Relaxed structures: P41212 SiO2(101) on R-3m Ba3P2O8(0001)

2 cells of SiO2(101) on 3 of Ba3P2O8(0001), with [11-1] along [10-10]; the film is strained by −1.1% and −2.5% in the plane and −0.2% along its normal. The learned potential PET-MAD placed the film on the substrate, for up to three pairs of terminations. DFT then relaxed up to 6 Å on each side of the interface, with the rest of the substrate held and the rest of the film rigid, and the same atoms of each slab alone.

The interface (27 Ba, 152 O, 18 P and 40 Si atoms), relaxed in r2SCAN+rVV10:
237
Lattice="0 9.6562 0 -8.3626 -4.8281 0 0 0 56" pbc="T T F"
Ba -5.574 -0.001 7.223
Ba -8.362 4.827 7.223
Ba -2.787 4.827 7.223
O -2.795 0.162 7.65
O -5.583 4.99 7.65
O -0.008 4.99 7.65
O -6.828 -2.487 7.657
O -7.106 2.331 7.658
O -4.04 2.342 7.657
O -1.531 2.331 7.658
O -4.319 7.159 7.658
O -1.253 7.17 7.657
P -5.577 -3.219 8.193
P -2.789 1.609 8.193
P -0.002 6.437 8.193
Ba -2.787 -1.606 9.694
O -5.574 -0.002 9.748
O -2.79 1.602 9.736
Ba -5.574 3.222 9.694
Ba 0.001 3.222 9.694
O -2.787 4.827 9.748
O -5.578 6.43 9.736
O -0.003 6.43 9.736
O 0.001 9.655 9.748
P -5.575 0 11.288
P 0 0 11.288
P -2.787 4.828 11.288
O -6.835 -0.727 11.81
O -4.315 -0.727 11.81
O -1.26 -0.727 11.81
O -5.575 1.455 11.81
O 0 1.455 11.81
O -7.103 4.101 11.81
O -4.047 4.101 11.81
O -1.528 4.101 11.81
O -2.788 6.283 11.81
Ba -5.575 -3.219 12.35
Ba -2.788 1.609 12.35
Ba 0 6.438 12.35
Ba -2.788 -1.609 14.076
Ba -5.575 3.219 14.076
Ba 0 3.219 14.076
O -7.103 -4.101 14.616
O -5.575 -1.455 14.616
O -6.835 0.727 14.616
O -4.315 0.727 14.616
O -1.26 0.727 14.616
O -2.788 3.373 14.616
O -4.047 5.556 14.616
O -1.528 5.556 14.616
O 0 8.201 14.616
P -5.575 0 15.146
P 0 0 15.146
P -2.788 4.828 15.146
Ba -5.575 -3.219 16.696
O -2.788 -1.609 16.713
O -5.575 0 16.68
O 0 0 16.68
Ba -2.788 1.609 16.696
O -5.575 3.219 16.713
O 0 3.219 16.713
O -2.788 4.828 16.68
Ba 0 6.438 16.696
P -2.788 -1.609 18.247
P -5.575 3.219 18.247
P 0 3.219 18.247
O -7.103 -2.337 18.777
O -4.047 -2.337 18.777
O -2.788 -0.155 18.777
O -6.835 2.491 18.777
O -4.315 2.491 18.777
O -1.26 2.491 18.777
O -5.575 4.673 18.777
O 0 4.673 18.777
O -1.528 7.319 18.777
Ba -5.575 0 19.317
Ba 0 0 19.317
Ba -2.788 4.828 19.317
Ba -5.575 -3.219 21.043
Ba -2.788 1.609 21.043
Ba 0 6.438 21.043
O -8.357 -3.071 21.585
O -7.101 -0.878 21.591
O -4.044 -0.88 21.606
O -5.575 1.764 21.593
O -6.83 3.949 21.559
O -1.257 3.944 21.559
O -4.304 3.951 21.598
O -2.78 6.588 21.59
O -1.516 8.771 21.589
P -5.573 3.225 22.113
P -0.001 3.216 22.109
P -2.78 8.046 22.118
O -5.631 -3.087 23.649
O -2.859 1.599 23.643
O -5.609 3.247 23.648
O -0.037 3.224 23.645
Ba -5.619 0.02 23.744
O -8.345 1.553 23.748
Ba -8.308 4.807 23.71
Ba -2.704 4.807 23.714
O -2.758 8.033 23.658
P -5.567 -3.169 25.192
P -2.801 1.59 25.187
P -8.336 1.599 25.3
O -4.28 5.759 25.625
O -1.538 0.843 25.663
O -2.765 3.036 25.713
O -6.794 5.722 25.718
O -5.55 -1.751 25.801
O -4.036 0.868 25.761
O -8.356 3.063 25.782
O -1.246 5.722 25.832
O -7.092 0.887 25.851
Ba -2.765 8.055 26.206
Ba -5.507 3.31 26.339
Ba -0.038 3.123 26.369
O -4.636 4.181 28.646
O -0.251 2.106 28.749
O -1.598 -0.046 29.897
O -5.752 2.09 29.92
Si -0.457 1.184 29.969
Si -4.673 3.371 29.955
Si -1.3 5.872 30.348
O -3.286 2.655 30.466
O -7.493 5.153 30.454
O -2.355 7.097 30.526
O -3.998 -0.646 30.796
O -6.6 -0.297 30.783
O -8.239 1.696 30.798
Si -5.409 -1.301 30.885
Si -2.37 -0.981 30.915
Si -6.676 1.367 30.976
O -5.608 -2.79 31.227
O -0.877 2.041 31.333
O -5.138 4.259 31.294
O -1.668 4.622 31.291
Si -2.115 3.051 31.474
Si -6.286 5.345 31.459
O -1.975 -0.736 32.464
O -6.195 1.677 32.486
O -2.658 2.928 32.995
O -6.805 5.36 32.984
O -7.337 -0.063 34.004
Si -6.247 1.123 33.995
O -3.184 7.208 34.001
Si -2.059 8.367 33.979
O -4.81 0.522 34.413
O -0.629 7.764 34.413
Si -6.939 -3.695 34.459
O -8.053 -2.537 34.532
Si -2.758 3.547 34.459
O -3.872 4.706 34.532
O -5.551 -3.029 34.938
O -1.37 4.213 34.938
Si -8.171 -1.002 35.011
Si -3.99 6.241 35.011
O -2.4 -0.131 35.058
O -6.581 2.283 35.058
Si -3.633 0.815 35.477
O -3.175 2.359 35.46
Si -7.814 3.229 35.477
O -7.357 4.773 35.46
O -7.604 -0.773 36.505
O -3.423 6.469 36.505
O -4.108 0.458 36.974
O -8.289 2.872 36.974
Si -7.679 -1.365 38.001
O -0.423 2.295 38.015
O -4.605 4.709 38.015
Si -3.497 5.877 38.001
O -6.245 -1.963 38.422
O -2.063 5.279 38.422
O -1.125 -0.193 38.541
Si -4.192 1.063 38.467
O -5.306 2.221 38.541
Si -0.011 8.305 38.467
O -2.804 1.729 38.947
O -6.985 4.143 38.947
Si -1.243 1.342 39.02
Si -5.425 3.756 39.02
O -8.015 -0.202 39.067
O -3.834 7.04 39.067
Si -5.067 -1.669 39.485
O -4.61 -0.126 39.469
Si -0.886 5.573 39.485
O -0.429 7.117 39.469
O -0.676 1.571 40.513
O -4.858 3.985 40.513
O -5.542 -2.026 40.983
O -1.361 5.216 40.983
O -1.858 -0.19 42.023
Si -0.75 0.979 42.01
O -6.039 2.224 42.023
Si -4.932 3.393 42.01
O -3.498 2.795 42.43
O -7.679 5.209 42.43
Si -5.627 -1.422 42.476
O -6.741 -0.263 42.549
Si -1.446 5.82 42.476
O -2.56 6.979 42.549
Si -2.678 -1.142 43.028
O -4.238 -0.755 42.955
Si -6.859 1.272 43.028
O -0.057 6.487 42.955
O -1.087 2.142 43.075
O -5.269 4.556 43.075
O -6.038 -2.608 43.499
Si -2.323 3.088 43.494
O -1.857 4.634 43.499
Si -6.505 5.502 43.494
O -2.082 -0.954 44.495
O -6.263 1.46 44.495
O -2.765 2.77 45.022
O -6.946 5.184 45.022
Si -5.944 1.006 46
Si -1.763 8.248 46
O -4.449 0.481 46.106
O -0.267 7.723 46.106
O -6.997 -0.285 46.283
O -2.816 6.958 46.283
Si -2.719 3.211 46.567
Si -6.9 5.625 46.567
Si -8.139 -1.232 46.692
Si -3.958 6.01 46.692
O -7.943 -2.778 46.805
O -1.278 4.021 46.808
O -3.762 4.464 46.805
O -5.459 6.435 46.808
O -2.098 -0.23 47.001
O -6.279 2.184 47.001
Si -3.517 0.46 47.511
Si -7.698 2.874 47.511
O -3.006 2.071 47.608
O -7.187 4.485 47.608
O -4.243 -0.229 48.676
O -0.062 7.013 48.676

The strained slab of P41212 SiO2(101) alone (80 O and 40 Si atoms), relaxed in r2SCAN+rVV10:
120
Lattice="0 9.6562 0 -8.3626 -4.8281 0 0 0 33.6" pbc="T T F"
O -8.326 -2.696 7.07
O -4.163 4.549 7.064
O -1.4 -0.167 7.979
O -5.575 2.24 7.979
Si -0.241 1.065 8.134
Si -4.426 3.481 8.131
O -3.139 2.546 8.606
O -7.325 4.949 8.613
O -3.865 -0.8 8.687
O -8.043 1.62 8.687
Si -5.306 -1.396 8.803
O -6.38 -0.263 8.753
Si -1.12 5.851 8.807
O -2.196 6.982 8.752
Si -2.261 -1.025 8.974
Si -6.44 1.388 8.974
O -5.548 -2.83 9.307
O -1.362 4.417 9.313
O -0.769 1.791 9.573
Si -1.946 2.86 9.599
O -4.951 4.2 9.574
Si -6.128 5.269 9.599
O -1.964 -0.754 10.539
O -6.143 1.658 10.539
O -2.541 2.944 11.094
O -6.719 5.357 11.095
O -7.294 -0.033 12.087
Si -6.186 1.14 12.071
O -3.112 7.209 12.087
Si -2.005 8.383 12.07
Si -6.88 -3.679 12.547
O -4.751 0.538 12.502
Si -2.699 3.563 12.547
O -0.57 7.78 12.502
O -7.994 -2.52 12.621
O -3.813 4.722 12.621
O -5.492 -3.012 13.027
O -1.31 4.23 13.027
Si -8.112 -0.985 13.1
O -2.341 -0.115 13.147
O -6.522 2.299 13.147
Si -3.931 6.257 13.1
O -3.116 2.375 13.549
O -7.298 4.79 13.549
Si -3.574 0.832 13.565
Si -7.755 3.245 13.565
O -7.545 -0.756 14.593
O -3.364 6.486 14.593
O -4.048 0.475 15.063
O -8.23 2.889 15.063
Si -7.619 -1.348 16.09
O -0.364 2.311 16.104
O -4.545 4.725 16.104
Si -3.438 5.894 16.09
O -6.185 -1.946 16.51
O -2.004 5.296 16.51
O -1.066 -0.176 16.629
Si -4.133 1.079 16.556
O -5.247 2.238 16.629
Si -8.314 3.493 16.556
O -2.745 1.745 17.035
O -6.926 4.16 17.035
Si -1.184 1.359 17.108
Si -5.365 3.773 17.108
O -7.956 -0.185 17.155
O -3.775 7.057 17.155
Si -5.008 -1.653 17.573
O -4.551 -0.109 17.558
Si -0.827 5.589 17.573
O -0.369 7.133 17.558
O -0.617 1.587 18.602
O -4.798 4.002 18.602
O -5.483 -2.01 19.071
O -1.301 5.232 19.071
O -1.798 -0.173 20.112
Si -0.691 0.996 20.099
O -5.98 2.241 20.112
Si -4.872 3.41 20.099
O -3.438 2.812 20.519
O -7.62 5.226 20.519
Si -5.567 -1.405 20.564
O -6.681 -0.246 20.638
Si -1.386 5.837 20.564
O -2.5 6.996 20.638
O -4.179 -0.739 21.044
O -8.36 1.675 21.044
Si -2.618 -1.125 21.117
Si -6.8 1.289 21.117
O -1.028 2.159 21.164
O -5.209 4.573 21.164
O -5.979 -2.591 21.587
Si -2.264 3.105 21.582
O -1.797 4.651 21.587
Si -6.445 5.519 21.582
O -2.023 -0.937 22.584
O -6.204 1.477 22.584
O -2.705 2.787 23.111
O -6.887 5.201 23.111
Si -5.885 1.022 24.088
Si -1.704 8.264 24.088
O -4.389 0.497 24.195
O -0.208 7.739 24.195
O -6.938 -0.268 24.372
O -2.756 6.974 24.372
Si -2.659 3.228 24.656
Si -6.841 5.642 24.656
Si -8.079 -1.216 24.781
Si -3.898 6.026 24.781
O -7.884 -2.761 24.894
O -1.219 4.038 24.896
O -3.703 4.481 24.894
O -5.4 6.452 24.896
O -2.038 -0.213 25.09
O -6.22 2.201 25.09
Si -3.458 0.477 25.599
Si -7.639 2.891 25.599
O -2.946 2.088 25.697
O -7.127 4.502 25.697
O -4.184 -0.212 26.764
O -0.003 7.03 26.764
